Relaxed structures: P6/mmm YCo5(10-10) on Pnma NiSi(111)

2 cells of YCo5(10-10) on 1 of NiSi(111), with [1-21-3] along [1-10]; the film is strained by +3.8% and −4.4% in the plane and +0.3% along its normal. The learned potential PET-MAD placed the film on the substrate, for up to three pairs of terminations. DFT then relaxed up to 6 Å on each side of the interface, with the rest of the substrate held and the rest of the film rigid, and the same atoms of each slab alone.

The interface (30 Co, 20 Ni, 20 Si and 6 Y atoms), relaxed in r2SCAN+rVV10:
76
Lattice="6.0976 0 0 -1.8169 6.2264 0 0 0 38.4" pbc="T T F"
Ni 1.601 3.507 7.299
Ni 2.669 1.095 7.695
Si 4.823 1.474 8.059
Si 3.239 4.412 8.413
Si 0.762 5.252 8.359
Ni -1.395 6.112 8.427
Ni -0.702 3.598 8.714
Si 1.026 2.068 8.851
Ni 3.312 2.448 9.651
Ni 2.393 6.184 9.78
Si 0.337 0.284 10.616
Ni 0.26 5.004 10.755
Si 2.504 4.221 10.944
Si 4.96 3.248 10.952
Ni 1.095 2.46 11.124
Si 2.808 0.916 11.315
Ni 5.029 1.246 12.07
Ni 4.19 4.987 12.339
Si 0.335 5.287 13.044
Ni 2.044 3.76 13.255
Si 0.635 1.997 13.398
Si 4.292 3 13.458
Ni 2.884 1.237 13.601
Si 2.762 5.925 13.784
Ni 0.754 0.037 14.605
Ni -0.112 3.773 14.786
Si 2.134 4.052 15.544
Ni 3.848 2.575 15.646
Ni 4.625 0.023 15.993
Si 2.424 0.829 15.987
Si -0.051 1.808 16.037
Si 4.531 4.696 16.334
Ni 0.718 4.993 17.011
Ni 1.743 2.529 17.374
Ni 4.023 1.523 17.855
Si 2.725 5.561 18.29
Si -0.196 2.759 18.437
Si 1.911 0.415 18.633
Ni -1.244 4.791 18.57
Si 3.225 3.104 19.23
Co 1.168 4.368 19.435
Co 5.777 0.779 19.606
Co 3.515 0.499 20.303
Co 1.427 2.087 20.358
Co -0.756 3.324 20.601
Co 3.394 4.929 20.617
Co -0.444 5.73 20.854
Co 3.356 2.595 21.581
Co 2.264 0.867 22.535
Y 5.449 1.011 22.482
Y 1.337 4.2 22.536
Co 4.489 4.318 22.62
Co 3.357 2.61 23.958
Co -0.59 5.725 24.219
Co 3.296 0.298 24.728
Co 1.319 1.818 24.734
Co -0.674 3.351 24.747
Co 3.422 4.946 24.76
Co 5.348 1.034 25.485
Co 1.391 4.147 25.485
Co 0.321 2.591 26.91
Y 3.37 2.591 26.91
Y -0.588 5.704 26.91
Co 2.461 5.704 26.91
Co 5.348 1.034 28.335
Co 1.391 4.147 28.335
Co 3.289 0.256 29.048
Co 1.31 1.813 29.048
Co -0.669 3.369 29.048
Co 3.45 4.926 29.048
Co 3.37 2.591 29.761
Co -0.588 5.704 29.761
Co 2.299 1.034 31.186
Y 5.348 1.034 31.186
Y 1.391 4.147 31.186
Co 4.44 4.147 31.186

The strained slab of P6/mmm YCo5(10-10) alone (30 Co and 6 Y atoms), relaxed in r2SCAN+rVV10:
36
Lattice="6.0976 0 0 -1.8169 6.2264 0 0 0 25.6" pbc="T T F"
Co 5.31 1.036 7.157
Co 1.353 4.149 7.157
Co 3.25 0.253 7.805
Co 1.273 1.819 7.804
Co -0.707 3.367 7.805
Co 3.414 4.932 7.804
Co 3.332 2.593 8.346
Co -0.626 5.706 8.346
Co 2.261 1.036 9.949
Y 5.31 1.036 9.909
Y 1.353 4.149 9.909
Co 4.402 4.149 9.949
Co 3.332 2.593 11.355
Co -0.626 5.706 11.355
Co 3.246 0.256 12.086
Co 1.277 1.816 12.086
Co -0.711 3.369 12.086
Co 3.418 4.93 12.086
Co 5.31 1.036 12.8
Co 1.353 4.149 12.8
Co 0.283 2.592 14.226
Y 3.332 2.592 14.226
Y -0.626 5.706 14.226
Co 2.423 5.706 14.226
Co 5.31 1.036 15.651
Co 1.353 4.149 15.651
Co 3.251 0.258 16.364
Co 1.272 1.814 16.364
Co -0.706 3.371 16.364
Co 3.413 4.927 16.364
Co 3.332 2.592 17.076
Co -0.626 5.706 17.076
Co 2.262 1.036 18.502
Y 5.31 1.036 18.502
Y 1.353 4.149 18.502
Co 4.402 4.149 18.502

The interface (30 Co, 20 Ni, 20 Si and 6 Y atoms), relaxed in r2SCAN+rVV10:
76
Lattice="6.0976 0 0 -1.8169 6.2264 0 0 0 38.4" pbc="T T F"
Ni 2.74 0.942 7.391
Si 4.907 1.406 7.681
Si 0.888 5.046 7.867
Si 3.219 4.424 8.01
Ni -1.302 6.068 8
Si 1.106 2.139 8.337
Ni -0.696 3.553 8.262
Ni 3.313 2.45 9.199
Ni 2.422 6.186 9.408
Si 0.356 0.308 10.159
Ni 0.259 5 10.306
Si 4.959 3.247 10.517
Si 2.502 4.207 10.521
Ni 1.093 2.459 10.69
Si 2.802 0.918 10.879
Ni 5.034 1.245 11.633
Ni 4.192 4.991 11.897
Si 0.335 5.287 12.604
Ni 2.044 3.76 12.815
Si 0.635 1.997 12.958
Si 4.292 3 13.018
Ni 2.884 1.237 13.161
Si 2.776 5.936 13.372
Ni 0.742 0.023 14.085
Ni -0.125 3.81 14.344
Si 2.102 4.139 15.116
Ni 3.825 2.589 15.345
Si -0.007 1.789 15.363
Si 2.379 0.855 15.546
Ni 4.626 0.055 15.637
Si 4.581 4.797 15.862
Ni 0.704 5.111 16.643
Ni 1.543 2.653 16.818
Ni 5.381 1.61 17.439
Si 3.712 3.113 17.592
Ni 4.399 5.39 18.017
Si 2.226 6.147 18.049
Si -0.006 3.689 18.322
Si 1.163 1.292 18.645
Ni 2.288 3.948 19.001
Co 0.44 5.665 19.428
Co 4.636 2.169 19.638
Co 4.592 4.516 20.356
Co 2.576 6.071 20.404
Co 2.576 1.605 20.472
Co 0.531 3.106 20.524
Co 0.415 0.663 20.823
Co 2.648 3.807 21.394
Y 0.541 5.426 22.474
Co 1.457 2.228 22.585
Y 4.585 2.223 22.588
Co 3.69 5.493 22.574
Co 2.551 3.888 23.927
Co 0.449 0.731 24.115
Co 2.501 1.548 24.734
Co 0.523 3.105 24.721
Co 4.625 4.654 24.709
Co 2.639 6.207 24.738
Co 4.55 2.344 25.449
Co 0.593 5.457 25.449
Y 0.431 0.787 26.875
Co 3.48 0.787 26.875
Co -0.477 3.9 26.875
Y 2.571 3.9 26.875
Co 4.55 2.344 28.3
Co 0.593 5.457 28.3
Co 4.469 0.009 29.013
Co 2.49 1.565 29.013
Co 0.512 3.122 29.013
Co 4.631 4.678 29.013
Co 0.431 0.787 29.726
Co 2.571 3.9 29.726
Co 1.501 2.344 31.151
Y 4.55 2.344 31.151
Y 0.593 5.457 31.151
Co 3.641 5.457 31.151

The interface (30 Co, 20 Ni, 20 Si and 6 Y atoms), relaxed in r2SCAN+rVV10:
76
Lattice="6.0976 0 0 -1.8169 6.2264 0 0 0 38.4" pbc="T T F"
Si 3.081 2.707 7.448
Si 0.781 0.235 7.628
Ni 4.714 1.145 7.64
Si 1.303 5.717 7.617
Ni 3.524 4.868 7.889
Si -0.727 3.432 8.019
Ni 1.428 3.71 8.756
Ni 2.387 1.225 9.076
Si 4.646 1.576 9.82
Ni 0.241 0.023 9.988
Si 3.125 4.47 10.135
Si 0.68 5.456 10.17
Ni -0.721 3.718 10.386
Si 0.983 2.192 10.533
Ni 3.217 2.489 11.306
Ni 4.185 0.007 11.541
Si 0.335 0.31 12.268
Ni 0.227 5.009 12.479
Si 4.916 3.246 12.622
Si 2.475 4.249 12.682
Ni 1.067 2.486 12.825
Si 2.776 0.959 13.036
Ni 5.018 1.275 13.745
Ni 4.189 5.004 14.021
Si 0.304 5.314 14.78
Ni 2.018 3.792 14.917
Si 0.597 2.035 15.123
Si 4.245 3.033 15.233
Ni 2.861 1.281 15.288
Si 2.762 5.982 15.463
Ni 0.721 0.034 16.295
Ni -0.167 3.775 16.496
Si 2.204 4.138 17.156
Si 2.375 0.982 17.546
Ni 3.902 2.662 17.649
Ni 4.609 0.102 17.7
Si -0.064 1.814 17.683
Si 4.444 4.88 18.225
Ni 0.625 5.155 18.33
Ni 1.609 2.697 18.798
Co 3.296 0.818 19.698
Co -0.53 3.617 19.758
Co 5.515 1.323 20.006
Co -0.499 6.109 20.307
Co 3.467 3.027 20.387
Co 1.471 4.633 20.453
Co 3.554 5.337 20.925
Co 1.341 2.242 21.117
Co 0.325 0.646 22.468
Y 3.413 0.693 22.477
Y -0.579 3.808 22.497
Co 2.488 3.792 22.487
Co 1.429 2.202 23.908
Co 3.572 5.329 23.922
Co 5.474 1.417 24.634
Co 3.486 2.975 24.656
Co 1.512 4.525 24.654
Co -0.466 6.093 24.66
Co 3.41 0.625 25.386
Co -0.547 3.738 25.386
Y 1.431 2.181 26.811
Co 4.48 2.181 26.811
Co 0.523 5.295 26.811
Y 3.572 5.295 26.811
Co 3.41 0.625 28.236
Co -0.547 3.738 28.236
Co 5.469 1.403 28.949
Co 3.491 2.96 28.949
Co 1.512 4.516 28.949
Co -0.466 6.073 28.949
Co 1.431 2.181 29.662
Co 3.572 5.295 29.662
Co 0.361 0.625 31.087
Y 3.41 0.625 31.087
Y -0.547 3.738 31.087
Co 2.502 3.738 31.087
